Relaxed crystal structures

Ni4CoO8 (C2/m), relaxed in HSE06:
{"group": "C2/m", "cell": {"a": 9.785, "b": 5.499, "c": 5.765, "beta": 123.02}, "sites": [["Ni", "2a", 0, 0, 0], ["Ni", "2d", 0, 0.5, 0.5], ["Ni", "4e", 0.25, 0.25, 0], ["Co", "2b", 0, 0.5, 0], ["O", "4i", 0.2563, 0, 0.2182], ["O", "4i", 0.2695, 0, 0.8051], ["O", "8j", 0.0255, 0.2507, 0.8034]]}
